Relaxed crystal structures

BaLaPtSi3 (Cmme), relaxed in r2SCAN:
{"group": "Cmme", "cell": {"a": 8.359, "b": 14.462, "c": 9.425}, "sites": [["La", "4a", 0.25, 0, 0], ["La", "4g", 0, 0.25, 0.0029], ["Ba", "4b", 0.25, 0, 0.5], ["Ba", "4g", 0, 0.25, 0.5005], ["Pt", "8m", 0, 0.5833, 0.2293], ["Si", "8m", 0, 0.4158, 0.2328], ["Si", "16o", 0.2495, 0.3331, 0.2315]]}

Ba2IrPtSi2 (P21), relaxed in r2SCAN:
{"group": "P2_1", "cell": {"a": 6.667, "b": 6.661, "c": 6.667, "beta": 89.43}, "sites": [["Ba", "2a", 0.1373, 0.137, 0.8906], ["Ba", "2a", 0.3558, 0.8549, 0.3907], ["Pt", "2a", 0.405, 0.4035, 0.1542], ["Ir", "2a", 0.0934, 0.5923, 0.6571], ["Si", "2a", 0.8555, 0.8475, 0.5953], ["Si", "2a", 0.6558, 0.148, 0.1043]]}

RaPtSi (P213), relaxed in r2SCAN:
{"group": "P2_13", "cell": {"a": 6.774}, "sites": [["Ra", "4a", 0.1392, 0.1392, 0.1392], ["Pt", "4a", 0.4048, 0.4048, 0.4048], ["Si", "4a", 0.8487, 0.8487, 0.8487]]}

BaLaPt2Si6 (P4mm), relaxed in r2SCAN:
{"group": "P4mm", "cell": {"a": 4.392, "c": 9.867}, "sites": [["Ba", "1a", 0, 0, 0], ["La", "1b", 0.5, 0.5, 0.4967], ["Pt", "1a", 0, 0, 0.6413], ["Pt", "1b", 0.5, 0.5, 0.154], ["Si", "1a", 0, 0, 0.3956], ["Si", "1b", 0.5, 0.5, 0.89], ["Si", "2c", 0.5, 0, 0.261], ["Si", "2c", 0.5, 0, 0.7524]]}

BaLaPt2Si6 (Amm2), relaxed in r2SCAN:
{"group": "Amm2", "cell": {"a": 6.212, "b": 6.209, "c": 9.852}, "sites": [["Ba", "2a", 0, 0, 0], ["La", "2b", 0.5, 0, 0.4892], ["Pt", "2a", 0, 0, 0.6435], ["Pt", "2b", 0.5, 0, 0.1467], ["Si", "2a", 0, 0, 0.391], ["Si", "2b", 0.5, 0, 0.8944], ["Si", "8f", 0.2544, 0.2552, 0.2537]]}

BaPtSi (I41md), relaxed in r2SCAN:
{"group": "I4_1md", "cell": {"a": 4.608, "c": 14.124}, "sites": [["Ba", "4a", 0, 0, 0], ["Pt", "4a", 0, 0, 0.5886], ["Si", "4a", 0, 0, 0.4183]]}

BaPtSi (Cmce), relaxed in r2SCAN:
{"group": "Cmce", "cell": {"a": 10.186, "b": 7.944, "c": 7.932}, "sites": [["Ba", "8d", 0.1869, 0, 0], ["Pt", "8f", 0, 0.1273, 0.373], ["Si", "8f", 0, 0.1684, 0.6694]]}

Ba2IrPtSi2 (Cmc21), relaxed in r2SCAN:
{"group": "Cmc2_1", "cell": {"a": 10.223, "b": 7.906, "c": 7.886}, "sites": [["Ba", "8b", 0.1864, 0.7511, 0], ["Pt", "4a", 0, 0.8776, 0.3666], ["Ir", "4a", 0, 0.6231, 0.6229], ["Si", "4a", 0, 0.9127, 0.6668], ["Si", "4a", 0, 0.5757, 0.3308]]}
